Relaxed structures from a DFT study of interstitial H at the ⟨100⟩ edge dislocation in W (Im-3m)

They can include metastable forms and reference structures, such as a clean host or a free molecule. Learned potentials proposed many of the starting structures, and made any amorphous part.

The defect in the dipole's cell (HW588), relaxed in PBEsol with the first 372 atoms held:
589
Lattice="33.445 0 0 0.0809 31.2054 2.2307 0 0 8.9226" pbc="T T T"
W 2.45 0.112 2.232
W 5.795 0.27 2.232
W 12.425 0.322 2.232
W 9.115 0.389 2.233
W 30.802 2.045 2.232
W 0.664 2.185 2.232
W 3.999 2.333 2.232
W 14.274 2.309 2.232
W 7.396 2.539 2.232
W 10.779 2.627 2.232
W 25.859 4.076 2.231
W 19.402 4.161 2.232
W 29.096 4.163 2.231
W 16.137 4.323 2.232
W 32.348 4.284 2.231
W 2.171 4.414 2.232
W 12.809 4.541 2.233
W 5.481 4.56 2.232
W 8.957 4.834 2.232
W 21.084 6.326 2.231
W 24.266 6.288 2.231
W 27.449 6.329 2.231
W 17.896 6.437 2.232
W 30.641 6.422 2.231
W 0.392 6.541 2.232
W 14.69 6.59 2.232
W 3.595 6.667 2.232
W 11.393 6.681 2.233
W 6.807 6.814 2.232
W 22.718 8.534 2.231
W 25.854 8.534 2.232
W 19.59 8.608 2.232
W 28.993 8.598 2.231
W 16.487 8.743 2.232
W 32.126 8.707 2.232
W 1.792 8.837 2.232
W 13.454 8.913 2.232
W 4.85 8.987 2.232
W 7.802 9.185 2.233
W 10.563 9.183 2.232
W 21.205 10.814 2.231
W 24.3 10.77 2.231
W 27.401 10.803 2.231
W 18.135 10.932 2.232
W 30.495 10.9 2.231
W 0.12 11.032 2.232
W 15.109 11.109 2.232
W 3.159 11.185 2.232
W 12.132 11.34 2.232
W 6.156 11.366 2.233
W 9.147 11.52 2.232
W 22.769 13.034 2.231
W 25.846 13.027 2.231
W 19.71 13.134 2.232
W 28.918 13.105 2.231
W 31.969 13.237 2.232
W 16.683 13.304 2.232
W 1.557 13.392 2.232
W 13.679 13.516 2.232
W 4.576 13.559 2.232
W 7.603 13.698 2.233
W 10.657 13.694 2.232
W 30.408 15.446 2.232
W 33.437 15.603 2.232
W 15.21 15.702 2.232
W 3.022 15.76 2.233
W 6.063 15.893 2.233
W 9.124 15.944 2.233
W 12.184 15.875 2.233
W 31.872 17.814 2.232
W 1.46 17.969 2.232
W 4.512 18.101 2.233
W 7.584 18.179 2.233
W 10.661 18.172 2.233
W 33.31 20.174 2.232
W 2.935 20.306 2.233
W 6.028 20.403 2.233
W 9.13 20.437 2.233
W 1.303 22.499 2.233
W 4.436 22.608 2.233
W 7.576 22.673 2.232
W 10.712 22.672 2.233
W 2.789 24.784 2.233
W 5.981 24.877 2.233
W 9.164 24.918 2.233
W 1.082 26.922 2.233
W 4.334 27.044 2.233
W 7.571 27.131 2.233
W 10.794 27.138 2.233
W 32.765 29.021 2.232
W 2.628 29.161 2.232
W 5.926 29.295 2.233
W 9.198 29.371 2.233
W 0.782 0.036 4.463
W 4.119 0.189 4.463
W 7.46 0.346 4.463
W 10.766 0.388 4.463
W 29.15 1.976 4.462
W 32.454 2.115 4.462
W 2.324 2.257 4.463
W 5.684 2.424 4.463
W 12.457 2.529 4.462
W 9.075 2.605 4.463
W 27.475 4.113 4.462
W 17.77 4.238 4.462
W 30.719 4.221 4.462
W 0.532 4.348 4.462
W 14.488 4.428 4.463
W 3.808 4.481 4.462
W 7.179 4.674 4.463
W 10.594 4.912 4.462
W 22.674 6.297 4.462
W 25.855 6.3 4.462
W 19.489 6.374 4.462
W 29.042 6.37 4.462
W 16.29 6.512 4.463
W 32.237 6.48 4.462
W 1.988 6.603 4.462
W 5.187 6.731 4.463
W 13.061 6.655 4.463
W 8.479 6.904 4.462
W 24.284 8.525 4.462
W 21.151 8.563 4.462
W 27.423 8.559 4.462
W 30.56 8.65 4.462
W 18.032 8.67 4.462
W 0.24 8.77 4.463
W 14.951 8.826 4.463
W 3.329 8.908 4.463
W 11.968 9.009 4.462
W 6.335 9.067 4.464
W 9.197 9.36 4.463
W 22.75 10.782 4.462
W 25.85 10.777 4.462
W 28.95 10.845 4.462
W 19.666 10.865 4.462
W 16.614 11.014 4.463
W 32.033 10.962 4.462
W 1.644 11.107 4.463
W 13.614 11.212 4.463
W 4.661 11.273 4.463
W 7.637 11.475 4.463
W 10.658 11.481 4.463
W 24.307 13.019 4.462
W 21.236 13.073 4.462
W 27.384 13.057 4.462
W 18.192 13.211 4.462
W 30.446 13.166 4.462
W 0.043 13.313 4.463
W 15.179 13.408 4.463
W 3.068 13.475 4.463
W 6.085 13.639 4.463
W 12.176 13.619 4.463
W 9.13 13.722 4.463
W 28.889 15.375 4.462
W 31.923 15.524 4.463
W 1.507 15.683 4.463
W 4.54 15.831 4.463
W 13.7 15.797 4.463
W 7.59 15.933 4.464
W 10.656 15.926 4.463
W 33.387 17.894 4.463
W 2.984 18.04 4.463
W 12.194 18.133 4.463
W 6.046 18.15 4.464
W 9.123 18.187 4.464
W 1.396 20.244 4.463
W 4.48 20.361 4.463
W 7.579 20.429 4.463
W 10.68 20.424 4.464
W 33.19 22.437 4.463
W 2.869 22.557 4.463
W 6.007 22.647 4.463
W 9.146 22.681 4.463
W 1.193 24.726 4.463
W 4.387 24.836 4.464
W 7.574 24.906 4.463
W 10.756 24.91 4.463
W 2.711 26.986 4.463
W 5.955 27.093 4.463
W 9.185 27.148 4.463
W 0.975 29.091 4.463
W 4.28 29.231 4.463
W 7.566 29.345 4.463
W 10.829 29.363 4.463
W 32.647 31.17 4.463
W 2.45 0.112 6.693
W 5.795 0.27 6.694
W 12.425 0.322 6.694
W 9.115 0.389 6.694
W 30.802 2.045 6.693
W 0.664 2.185 6.693
W 3.999 2.333 6.693
W 14.274 2.309 6.694
W 7.396 2.539 6.694
W 10.779 2.627 6.694
W 25.859 4.076 6.693
W 19.402 4.161 6.693
W 29.096 4.163 6.693
W 16.137 4.323 6.693
W 32.348 4.284 6.693
W 2.171 4.414 6.693
W 12.809 4.541 6.694
W 5.481 4.56 6.694
W 8.957 4.834 6.694
W 21.084 6.326 6.693
W 24.266 6.288 6.693
W 27.449 6.329 6.693
W 17.896 6.437 6.693
W 30.641 6.422 6.693
W 0.392 6.541 6.693
W 14.69 6.59 6.693
W 3.595 6.667 6.693
W 11.393 6.681 6.694
W 6.807 6.814 6.693
W 22.718 8.534 6.693
W 25.854 8.534 6.693
W 19.59 8.608 6.693
W 28.993 8.598 6.693
W 16.487 8.743 6.693
W 32.126 8.707 6.693
W 1.792 8.837 6.693
W 13.454 8.913 6.693
W 4.85 8.987 6.694
W 7.802 9.185 6.694
W 10.563 9.183 6.694
W 21.205 10.814 6.693
W 24.3 10.77 6.692
W 27.401 10.803 6.693
W 18.135 10.932 6.693
W 30.495 10.9 6.693
W 0.12 11.032 6.693
W 15.109 11.109 6.693
W 3.159 11.185 6.693
W 12.132 11.34 6.693
W 6.156 11.366 6.694
W 9.147 11.52 6.694
W 22.769 13.034 6.693
W 25.846 13.027 6.693
W 19.71 13.134 6.693
W 28.918 13.105 6.693
W 31.969 13.237 6.693
W 16.683 13.304 6.693
W 1.557 13.392 6.693
W 13.679 13.516 6.694
W 4.576 13.559 6.694
W 7.603 13.698 6.694
W 10.657 13.694 6.694
W 30.408 15.446 6.693
W 33.437 15.603 6.694
W 15.21 15.702 6.693
W 3.022 15.76 6.694
W 6.063 15.893 6.694
W 9.124 15.944 6.694
W 12.184 15.875 6.694
W 31.872 17.814 6.693
W 1.46 17.969 6.694
W 4.512 18.101 6.694
W 7.584 18.179 6.694
W 10.661 18.172 6.694
W 33.31 20.174 6.694
W 2.935 20.306 6.694
W 6.028 20.403 6.694
W 9.13 20.437 6.694
W 1.303 22.499 6.694
W 4.436 22.608 6.694
W 7.576 22.673 6.694
W 10.712 22.672 6.694
W 2.789 24.784 6.694
W 5.981 24.877 6.694
W 9.164 24.918 6.694
W 1.082 26.922 6.694
W 4.334 27.044 6.694
W 7.571 27.131 6.694
W 10.794 27.138 6.694
W 32.765 29.021 6.693
W 2.628 29.161 6.694
W 5.926 29.295 6.694
W 9.198 29.371 6.694
W 0.782 0.036 8.924
W 4.119 0.189 8.924
W 7.46 0.346 8.925
W 10.766 0.388 8.925
W 29.15 1.976 8.924
W 32.454 2.115 8.924
W 2.324 2.257 8.924
W 5.684 2.424 8.925
W 12.457 2.529 8.924
W 9.075 2.605 8.925
W 27.475 4.113 8.924
W 17.77 4.238 8.924
W 30.719 4.221 8.924
W 0.532 4.348 8.924
W 14.488 4.428 8.925
W 3.808 4.481 8.924
W 7.179 4.674 8.924
W 10.594 4.912 8.924
W 22.674 6.297 8.924
W 25.855 6.3 8.924
W 19.489 6.374 8.924
W 29.042 6.37 8.923
W 16.29 6.512 8.924
W 32.237 6.48 8.924
W 1.988 6.603 8.924
W 5.187 6.731 8.925
W 13.061 6.655 8.925
W 8.479 6.904 8.924
W 24.284 8.525 8.924
W 21.151 8.563 8.924
W 27.423 8.559 8.924
W 30.56 8.65 8.924
W 18.032 8.67 8.924
W 0.24 8.77 8.924
W 14.951 8.826 8.924
W 3.329 8.908 8.924
W 11.968 9.009 8.924
W 6.335 9.067 8.925
W 9.196 9.36 8.925
W 22.75 10.782 8.924
W 25.85 10.777 8.924
W 28.95 10.845 8.924
W 19.666 10.865 8.924
W 16.614 11.014 8.925
W 32.033 10.962 8.924
W 1.644 11.107 8.925
W 13.614 11.212 8.924
W 4.661 11.273 8.925
W 7.637 11.475 8.925
W 10.658 11.481 8.925
W 24.307 13.019 8.924
W 21.236 13.073 8.924
W 27.384 13.057 8.924
W 18.192 13.211 8.924
W 30.446 13.166 8.924
W 0.043 13.313 8.925
W 15.179 13.408 8.924
W 3.068 13.475 8.924
W 6.085 13.639 8.925
W 12.176 13.619 8.925
W 9.13 13.722 8.925
W 28.889 15.375 8.924
W 31.923 15.524 8.924
W 1.507 15.683 8.924
W 4.54 15.831 8.924
W 13.7 15.797 8.924
W 7.59 15.933 8.924
W 10.656 15.926 8.924
W 33.387 17.894 8.923
W 2.984 18.04 8.924
W 12.194 18.133 8.924
W 6.046 18.15 8.924
W 9.123 18.187 8.924
W 1.396 20.244 8.924
W 4.48 20.361 8.924
W 7.579 20.429 8.924
W 10.68 20.424 8.924
W 33.19 22.437 8.924
W 2.869 22.557 8.924
W 6.007 22.647 8.924
W 9.146 22.681 8.924
W 1.193 24.726 8.924
W 4.387 24.836 8.924
W 7.574 24.906 8.924
W 10.756 24.91 8.924
W 2.711 26.986 8.924
W 5.955 27.093 8.924
W 9.185 27.148 8.924
W 0.975 29.091 8.924
W 4.28 29.231 8.924
W 7.566 29.345 8.924
W 10.829 29.363 8.924
W 32.647 31.17 8.924
W 15.822 0.064 2.232
W 24.233 1.838 2.232
W 20.968 1.89 2.232
W 27.505 1.912 2.231
W 17.658 2.068 2.232
W 22.636 4.069 2.232
W 21.246 15.33 2.232
W 24.306 15.262 2.231
W 27.367 15.314 2.231
W 18.219 15.502 2.232
W 22.773 17.511 2.231
W 25.828 17.509 2.231
W 28.854 17.648 2.232
W 19.749 17.687 2.232
W 16.746 17.901 2.232
W 13.719 18.072 2.232
W 24.285 19.685 2.232
W 27.274 19.842 2.232
W 21.295 19.856 2.231
W 30.271 20.022 2.232
W 18.318 20.094 2.232
W 15.293 20.274 2.233
W 12.224 20.393 2.233
W 22.863 22.006 2.232
W 25.627 22.024 2.231
W 28.579 22.22 2.232
W 19.97 22.287 2.232
W 31.638 22.37 2.232
W 16.94 22.463 2.232
W 13.838 22.599 2.232
W 26.623 24.395 2.233
W 22.041 24.501 2.21
W 29.834 24.54 2.232
W 18.739 24.615 2.232
W 33.038 24.666 2.232
W 15.534 24.77 2.233
W 12.345 24.881 2.233
W 24.47 26.383 2.233
W 27.95 26.648 2.232
W 20.625 26.661 2.229
W 31.258 26.793 2.232
W 17.296 26.884 2.233
W 14.029 27.046 2.233
W 22.652 28.585 2.232
W 26.033 28.67 2.231
W 19.162 28.897 2.234
W 29.431 28.875 2.232
W 15.774 29.138 2.233
W 12.463 29.319 2.232
W 24.316 30.822 2.231
W 21.004 30.889 2.23
W 27.635 30.938 2.231
W 17.61 31.142 2.232
W 30.98 31.095 2.232
H 22.363 24.448 4.261
W 14.101 0.205 4.463
W 22.601 1.846 4.463
W 25.864 1.862 4.463
W 19.317 1.97 4.463
W 15.971 2.182 4.463
W 21.022 4.103 4.462
W 24.245 4.06 4.462
W 22.774 15.279 4.462
W 25.84 15.273 4.462
W 19.729 15.408 4.462
W 16.714 15.602 4.462
W 24.3 17.483 4.462
W 21.254 17.585 4.462
W 27.344 17.568 4.462
W 30.362 17.732 4.463
W 18.249 17.796 4.463
W 15.236 17.995 4.463
W 22.776 19.72 4.462
W 25.791 19.734 4.462
W 28.769 19.934 4.462
W 19.812 19.988 4.463
W 31.785 20.101 4.462
W 16.813 20.191 4.463
W 13.763 20.342 4.463
W 24.233 21.856 4.462
W 27.095 22.139 4.462
W 21.445 22.156 4.465
W 30.101 22.299 4.463
W 18.47 22.377 4.464
W 15.396 22.537 4.464
W 12.278 22.644 4.463
W 24.97 24.309 4.466
W 20.36 24.538 4.466
W 28.242 24.477 4.463
W 31.441 24.604 4.463
W 17.144 24.694 4.464
W 13.942 24.834 4.463
W 22.792 26.345 4.472
W 26.252 26.54 4.463
W 29.621 26.727 4.463
W 18.95 26.776 4.463
W 32.898 26.858 4.463
W 15.663 26.968 4.463
W 12.409 27.105 4.463
W 24.361 28.615 4.462
W 20.965 28.691 4.462
W 27.748 28.786 4.462
W 17.462 29.024 4.463
W 31.105 28.95 4.462
W 14.114 29.237 4.463
W 22.664 30.823 4.463
W 25.972 30.865 4.463
W 19.328 31.004 4.463
W 29.312 31.019 4.463
W 15.822 0.064 6.694
W 24.232 1.837 6.693
W 20.968 1.89 6.693
W 27.505 1.912 6.693
W 17.658 2.068 6.693
W 22.636 4.069 6.693
W 21.246 15.33 6.693
W 24.306 15.262 6.693
W 27.367 15.314 6.693
W 18.219 15.503 6.693
W 22.773 17.511 6.693
W 25.827 17.509 6.693
W 28.853 17.648 6.693
W 19.75 17.687 6.693
W 16.746 17.901 6.694
W 13.719 18.072 6.693
W 24.284 19.686 6.693
W 27.273 19.842 6.693
W 21.295 19.858 6.694
W 30.271 20.022 6.693
W 18.318 20.094 6.694
W 15.293 20.274 6.694
W 12.224 20.393 6.694
W 22.863 22.013 6.693
W 25.627 22.024 6.693
W 28.579 22.22 6.693
W 19.97 22.288 6.695
W 31.638 22.37 6.694
W 16.94 22.463 6.694
W 13.838 22.599 6.694
W 26.623 24.395 6.692
W 22.026 24.503 6.734
W 29.834 24.54 6.694
W 18.737 24.615 6.697
W 33.038 24.666 6.693
W 15.534 24.77 6.694
W 12.345 24.881 6.694
W 24.46 26.379 6.69
W 27.95 26.648 6.693
W 20.625 26.662 6.693
W 31.258 26.793 6.694
W 17.296 26.884 6.694
W 14.029 27.046 6.694
W 22.651 28.585 6.695
W 26.032 28.668 6.694
W 19.162 28.898 6.692
W 29.431 28.875 6.694
W 15.773 29.138 6.694
W 12.462 29.319 6.693
W 24.316 30.822 6.694
W 21.004 30.889 6.696
W 27.635 30.938 6.693
W 17.61 31.142 6.693
W 30.98 31.095 6.693
W 14.102 0.205 8.924
W 22.601 1.846 8.923
W 25.864 1.862 8.923
W 19.317 1.97 8.924
W 15.971 2.182 8.924
W 21.022 4.103 8.924
W 24.245 4.06 8.923
W 22.774 15.279 8.923
W 25.84 15.273 8.923
W 19.729 15.408 8.924
W 16.714 15.602 8.924
W 24.3 17.484 8.923
W 21.254 17.585 8.923
W 27.344 17.568 8.923
W 30.362 17.732 8.924
W 18.25 17.796 8.924
W 15.237 17.995 8.924
W 22.773 19.724 8.924
W 25.792 19.734 8.923
W 28.769 19.935 8.924
W 19.813 19.989 8.924
W 31.785 20.101 8.924
W 16.813 20.192 8.924
W 13.763 20.342 8.924
W 24.232 21.852 8.924
W 27.094 22.141 8.923
W 21.458 22.186 8.925
W 30.1 22.299 8.924
W 18.476 22.379 8.925
W 15.397 22.537 8.925
W 12.278 22.644 8.925
W 24.952 24.31 8.925
W 20.368 24.543 8.922
W 28.243 24.477 8.924
W 31.441 24.604 8.924
W 17.139 24.695 8.926
W 13.94 24.834 8.924
W 22.832 26.291 8.929
W 26.253 26.534 8.923
W 29.622 26.726 8.924
W 18.946 26.779 8.924
W 32.898 26.858 8.924
W 15.662 26.969 8.925
W 12.408 27.105 8.924
W 24.353 28.605 8.924
W 20.972 28.679 8.925
W 27.746 28.784 8.924
W 17.462 29.025 8.924
W 31.105 28.95 8.924
W 14.114 29.238 8.925
W 22.663 30.822 8.924
W 25.97 30.863 8.923
W 19.328 31.003 8.924
W 29.311 31.018 8.924

The defect in the perfect supercell (HW252), relaxed in PBEsol with the first 40 atoms held:
253
Lattice="22.0824 0 0 11.0412 20.0759 0 0 0 8.9226" pbc="T T T"
W 12.619 0 0
W 12.619 4.461 0
W 11.041 6.692 0
W 14.196 6.692 0
W 9.464 8.923 0
W 15.773 8.923 0
W 20.505 11.153 0
W 23.66 11.153 0
W 26.814 11.153 0
W 22.082 13.384 0
W 25.237 13.384 0
W 23.66 15.615 0
W 12.619 2.231 2.231
W 12.619 6.692 2.231
W 7.887 8.923 2.231
W 17.35 8.923 2.231
W 22.082 11.153 2.231
W 25.237 11.153 2.231
W 23.66 13.384 2.231
W 23.66 17.845 2.231
W 12.619 0 4.461
W 12.619 4.461 4.461
W 11.041 6.692 4.461
W 14.196 6.692 4.461
W 9.464 8.923 4.461
W 15.773 8.923 4.461
W 20.505 11.153 4.461
W 23.66 11.153 4.461
W 26.814 11.153 4.461
W 22.082 13.384 4.461
W 25.237 13.384 4.461
W 23.66 15.615 4.461
W 12.619 2.231 6.692
W 12.619 6.692 6.692
W 7.887 8.923 6.692
W 17.35 8.923 6.692
W 22.082 11.153 6.692
W 25.237 11.153 6.692
W 23.66 13.384 6.692
W 23.66 17.845 6.692
W 6.316 0.002 0
W 9.466 0 0
W 15.772 0 0
W 18.921 0.001 0
W 1.578 2.244 0.002
W 4.743 2.243 0
W 7.891 2.233 0
W 11.043 2.231 0
W 14.195 2.231 0
W 17.347 2.233 0
W 20.495 2.242 0
W 3.156 4.465 0.001
W 6.313 4.466 0.001
W 9.466 4.463 0
W 15.772 4.462 0
W 18.925 4.466 0
W 22.081 4.465 0.001
W 4.733 6.694 0.001
W 7.888 6.694 0
W 17.349 6.694 0
W 20.505 6.694 0.001
W 23.66 6.693 0.001
W 6.309 8.923 0
W 12.618 8.922 0
W 18.928 8.923 0
W 22.082 8.924 0
W 25.237 8.923 0
W 7.886 11.152 0
W 11.041 11.151 0
W 14.196 11.151 0
W 17.351 11.152 0
W 9.461 13.38 0
W 12.619 13.378 0
W 15.776 13.38 0
W 18.929 13.383 0
W 28.39 13.383 0
W 11.035 15.6 0
W 14.203 15.6 0
W 17.354 15.612 0
W 20.506 15.614 0
W 26.813 15.614 0
W 29.966 15.611 0
W 15.777 17.839 0
W 18.93 17.845 0
W 22.083 17.845 0
W 25.237 17.845 0
W 28.39 17.844 0
W 31.542 17.838 0
H 12.62 19.521 0.558
W 4.738 0.002 2.236
W 7.889 0.001 2.23
W 11.042 0 2.23
W 14.196 0 2.23
W 17.349 0 2.23
W 20.502 0.001 2.236
W 3.16 2.236 2.232
W 6.314 2.233 2.232
W 9.466 2.232 2.231
W 15.772 2.231 2.231
W 18.924 2.233 2.232
W 22.078 2.235 2.232
W 4.734 4.465 2.232
W 7.889 4.463 2.231
W 11.042 4.462 2.231
W 14.196 4.462 2.231
W 17.349 4.463 2.231
W 20.503 4.465 2.232
W 23.66 4.464 2.234
W 6.311 6.694 2.232
W 9.465 6.693 2.231
W 15.773 6.692 2.231
W 18.927 6.694 2.231
W 22.082 6.693 2.232
W 25.238 6.693 2.232
W 11.042 8.922 2.231
W 14.196 8.922 2.231
W 20.505 8.923 2.231
W 23.66 8.923 2.231
W 26.814 8.923 2.231
W 6.309 11.153 2.231
W 9.463 11.152 2.231
W 12.619 11.152 2.231
W 15.773 11.152 2.231
W 18.928 11.153 2.231
W 7.885 13.382 2.231
W 11.04 13.381 2.232
W 14.197 13.381 2.232
W 17.352 13.382 2.231
W 20.506 13.383 2.231
W 26.814 13.383 2.231
W 9.461 15.611 2.231
W 12.619 15.609 2.233
W 15.776 15.611 2.231
W 18.93 15.614 2.231
W 22.083 15.614 2.231
W 25.237 15.614 2.231
W 28.39 15.613 2.231
W 11.033 17.839 2.237
W 14.205 17.839 2.238
W 17.355 17.845 2.23
W 20.507 17.845 2.231
W 26.813 17.845 2.23
W 29.965 17.844 2.23
W 1.579 0.019 2.294
W 3.163 0.002 4.473
W 6.315 0 4.461
W 9.466 0 4.462
W 15.771 0 4.461
W 18.923 0 4.46
W 22.075 0.001 4.472
W 1.578 2.233 4.468
W 4.736 2.234 4.463
W 7.89 2.232 4.461
W 11.042 2.231 4.461
W 14.195 2.231 4.461
W 17.348 2.232 4.461
W 20.502 2.234 4.462
W 3.156 4.463 4.463
W 6.311 4.463 4.462
W 9.465 4.462 4.461
W 15.772 4.462 4.461
W 18.926 4.463 4.462
W 22.082 4.463 4.462
W 4.733 6.694 4.462
W 7.888 6.693 4.462
W 17.35 6.693 4.462
W 20.505 6.694 4.462
W 23.66 6.693 4.463
W 6.309 8.923 4.462
W 12.619 8.922 4.461
W 18.928 8.923 4.461
W 22.082 8.923 4.462
W 25.237 8.923 4.462
W 7.886 11.153 4.461
W 11.041 11.152 4.461
W 14.196 11.152 4.461
W 17.351 11.153 4.461
W 9.463 13.383 4.461
W 12.618 13.382 4.461
W 15.774 13.383 4.461
W 18.929 13.383 4.461
W 28.391 13.383 4.461
W 11.041 15.614 4.461
W 14.197 15.614 4.462
W 17.353 15.613 4.461
W 20.506 15.614 4.461
W 26.813 15.614 4.461
W 29.967 15.613 4.461
W 12.619 17.841 4.465
W 15.777 17.844 4.462
W 18.931 17.845 4.461
W 22.083 17.845 4.461
W 25.236 17.845 4.461
W 28.389 17.845 4.461
W 31.543 17.844 4.462
W 1.577 0 6.687
W 4.746 0.002 6.686
W 7.891 0.001 6.692
W 11.043 0 6.692
W 14.195 0 6.692
W 17.347 0 6.691
W 20.493 0.002 6.686
W 3.158 2.235 6.693
W 6.315 2.234 6.691
W 9.466 2.232 6.692
W 15.772 2.232 6.692
W 18.923 2.234 6.691
W 22.08 2.235 6.692
W 4.734 4.465 6.692
W 7.889 4.464 6.692
W 11.042 4.462 6.692
W 14.195 4.462 6.692
W 17.348 4.464 6.692
W 20.504 4.465 6.692
W 23.66 4.463 6.694
W 6.31 6.694 6.692
W 9.465 6.693 6.692
W 15.773 6.693 6.692
W 18.927 6.694 6.692
W 22.082 6.693 6.692
W 25.237 6.693 6.693
W 11.041 8.922 6.692
W 14.196 8.922 6.692
W 20.505 8.923 6.692
W 23.66 8.923 6.692
W 26.814 8.924 6.692
W 6.309 11.153 6.692
W 9.463 11.152 6.692
W 12.619 11.152 6.692
W 15.773 11.152 6.692
W 18.928 11.153 6.692
W 7.885 13.382 6.692
W 11.04 13.38 6.691
W 14.197 13.381 6.691
W 17.352 13.382 6.692
W 20.506 13.383 6.692
W 26.814 13.383 6.692
W 9.462 15.611 6.691
W 12.619 15.608 6.69
W 15.776 15.612 6.691
W 18.93 15.613 6.692
W 22.083 15.614 6.692
W 25.237 15.614 6.692
W 28.39 15.613 6.692
W 11.036 17.844 6.69
W 14.202 17.844 6.691
W 17.355 17.844 6.692
W 20.507 17.845 6.692
W 26.813 17.845 6.692
W 29.965 17.844 6.692
W 3.214 0.022 8.905
W 22.023 0.021 8.903
W 12.618 17.782 8.904
